Relaxed structures: Pnma Ir2Si(010) on Fm-3m CsF(110)

2 cells of Ir2Si(010) on 3 of CsF(110), with [001] along [1-1-2]; the film is strained by −2.1% and −4.7% in the plane and +3.7% along its normal. The learned potential PET-MAD placed the film on the substrate, for up to three pairs of terminations. DFT then relaxed up to 6 Å on each side of the interface, with the rest of the substrate held and the rest of the film rigid, and the same atoms of each slab alone.

The interface (27 Cs, 27 F, 48 Ir and 24 Si atoms), relaxed in r2SCAN+rVV10:
126
Lattice="4.2077 5.9507 0 -8.4155 5.9507 0 0 0 44.8" pbc="T T F"
Cs -0.002 0.001 7.05
Cs -4.209 5.952 7.05
Cs -0.002 5.952 7.05
F -4.196 2.971 7.249
F 0.012 2.971 7.249
F -4.196 8.922 7.249
F -6.318 5.956 9.016
F -2.111 5.956 9.016
F 2.097 5.956 9.016
Cs -2.091 2.983 9.166
Cs -6.299 8.933 9.166
Cs -2.091 8.933 9.166
F -4.205 2.975 11.316
F 0.003 2.975 11.316
Cs -4.221 5.95 11.258
Cs -0.013 5.95 11.258
Cs 4.195 5.95 11.258
F -4.205 8.925 11.316
Cs -2.104 2.975 13.394
Cs 2.104 2.975 13.394
F -6.312 5.951 13.394
F -2.104 5.951 13.394
F 2.104 5.951 13.394
Cs -2.104 8.926 13.394
Cs 0 0 15.498
F -4.208 2.975 15.498
F 0 2.975 15.498
Cs -4.208 5.951 15.498
Cs 0 5.951 15.498
F -4.208 8.926 15.498
Cs -2.104 2.975 17.602
Cs 2.104 2.975 17.602
F -6.312 5.951 17.602
F -2.104 5.951 17.602
F 2.104 5.951 17.602
Cs -2.104 8.926 17.602
F -0.08 2.972 19.682
Cs -4.203 5.946 19.726
Cs -0.05 5.929 19.727
F -4.09 8.918 19.685
F -0.007 8.916 19.677
Cs 4.193 5.957 19.779
Cs -6.27 8.932 21.682
Cs -2.181 2.925 21.818
Cs -2.046 8.926 21.82
F -6.297 5.898 21.866
F 1.959 5.957 21.869
F -2.198 5.941 21.989
F 0.034 2.795 23.445
F -4.152 9.066 23.569
Cs -0.084 5.473 23.985
Cs 4.082 5.974 23.973
Cs -4.379 6.352 23.987
F -2.937 2.265 24.833
Si -2.794 2.372 26.484
Ir -1.208 0.915 27.431
Ir 0.115 3.482 27.447
Ir -2.314 4.448 27.417
Si 2.125 4.658 27.356
Ir -6.779 7.128 27.45
Si -2.202 7.478 27.363
Si -2.718 10.714 27.362
Ir -4.885 3.478 27.462
Ir -4.212 6.287 27.488
Ir -0.056 6.417 27.469
Ir -4.506 9.033 27.475
Si 0.377 1.454 29.39
Si -3.726 4.345 29.417
Si -0.363 4.726 29.39
Ir -2.576 8.919 29.402
Ir -4.29 10.996 29.389
Ir -1.63 2.67 29.498
Ir 1.994 3.234 29.509
Ir -5.806 5.546 29.548
Ir -2.199 6.22 29.545
Si -4.628 7.643 29.452
Ir 1.64 6.001 29.561
Ir -0.094 7.986 29.628
Ir -0.843 0.753 31.518
Ir 0.111 3.388 31.509
Ir -2.386 4.33 31.54
Si 2.137 4.638 31.529
Ir -4.074 6.383 31.535
Ir -6.587 7.29 31.527
Si -2.048 7.653 31.531
Ir -4.422 9.111 31.518
Si -2.921 10.932 31.518
Ir -5.09 3.755 31.581
Ir -0.224 6.103 31.567
Si 1.335 7.948 31.559
Si 0.45 1.392 33.585
Ir -1.614 2.623 33.593
Ir 1.982 3.244 33.592
Si -3.757 4.367 33.585
Si -0.379 4.685 33.586
Ir -5.822 5.598 33.593
Ir 1.627 5.972 33.611
Ir -2.226 6.22 33.592
Si -4.586 7.66 33.586
Ir -0.094 7.998 33.613
Ir -2.58 8.947 33.611
Ir -4.302 10.973 33.613
Ir -0.828 0.798 35.608
Ir 0.1 3.378 35.635
Ir -5.036 3.773 35.608
Ir -2.366 4.355 35.636
Ir -0.242 6.09 35.613
Ir -4.108 6.354 35.635
Ir -6.574 7.33 35.636
Ir -4.45 9.066 35.613
Si 2.124 4.648 35.697
Si -2.083 7.624 35.697
Si 1.318 7.973 35.696
Si -2.89 10.948 35.696
Ir -1.582 2.666 37.672
Ir 1.954 3.198 37.671
Ir -5.79 5.641 37.672
Ir 1.675 5.94 37.661
Ir -2.253 6.173 37.671
Ir -0.05 7.965 37.658
Ir -2.533 8.915 37.661
Ir -4.258 10.941 37.658
Si 0.399 1.319 37.763
Si -3.809 4.294 37.763
Si -0.322 4.751 37.767
Si -4.53 7.727 37.767

The strained slab of Pnma Ir2Si(010) alone (48 Ir and 24 Si atoms), relaxed in r2SCAN+rVV10:
72
Lattice="4.2077 5.9507 0 -8.4155 5.9507 0 0 0 24" pbc="T T F"
Si -2.891 2.116 6.75
Si 2.018 4.588 6.752
Si -7.097 5.092 6.751
Si -2.198 7.563 6.75
Ir -0.959 0.746 6.909
Ir -0.003 3.452 6.882
Ir -5.168 3.717 6.909
Ir -2.489 4.398 6.881
Ir -0.259 6.203 6.909
Ir -4.215 6.421 6.882
Ir -6.696 7.375 6.882
Ir -4.461 9.173 6.91
Si 0.398 1.397 8.863
Ir -1.64 2.618 8.939
Ir 1.959 3.243 8.94
Si -3.81 4.371 8.863
Si -0.419 4.705 8.864
Ir -5.848 5.592 8.94
Ir 1.614 5.959 8.931
Ir -2.25 6.219 8.94
Si -4.626 7.679 8.864
Ir -0.107 7.987 8.934
Ir -2.593 8.934 8.934
Ir -4.314 10.963 8.931
Ir -0.888 0.772 10.978
Ir 0.1 3.404 10.954
Ir -5.096 3.747 10.979
Ir -2.411 4.316 10.953
Si 2.117 4.663 10.965
Ir -0.258 6.125 10.978
Ir -4.108 6.379 10.954
Ir -6.619 7.291 10.954
Si -2.09 7.638 10.966
Si 1.283 7.945 10.966
Ir -4.466 9.101 10.978
Si -2.926 10.92 10.966
Si 0.424 1.39 13.014
Ir -1.64 2.621 13.022
Ir 1.956 3.242 13.021
Si -3.783 4.365 13.014
Si -0.404 4.683 13.015
Ir -5.848 5.596 13.022
Ir 1.601 5.97 13.04
Ir -2.252 6.218 13.021
Si -4.612 7.658 13.015
Ir -0.121 7.996 13.042
Ir -2.606 8.945 13.04
Ir -4.328 10.971 13.042
Ir -0.854 0.796 15.037
Ir -5.062 3.771 15.037
Ir -0.268 6.088 15.042
Ir -4.476 9.064 15.042
Ir 0.074 3.376 15.064
Ir -2.392 4.353 15.065
Si 2.098 4.646 15.126
Ir -4.134 6.351 15.064
Ir -6.6 7.328 15.065
Si -2.109 7.621 15.126
Si 1.292 7.971 15.124
Si -2.916 10.946 15.124
Ir -1.608 2.664 17.101
Ir 1.928 3.196 17.1
Ir -5.816 5.639 17.101
Ir 1.649 5.938 17.09
Ir -2.279 6.171 17.1
Ir -0.076 7.963 17.087
Ir -2.559 8.913 17.09
Ir -4.284 10.938 17.087
Si 0.373 1.317 17.192
Si -3.835 4.292 17.192
Si -0.348 4.749 17.196
Si -4.556 7.724 17.196
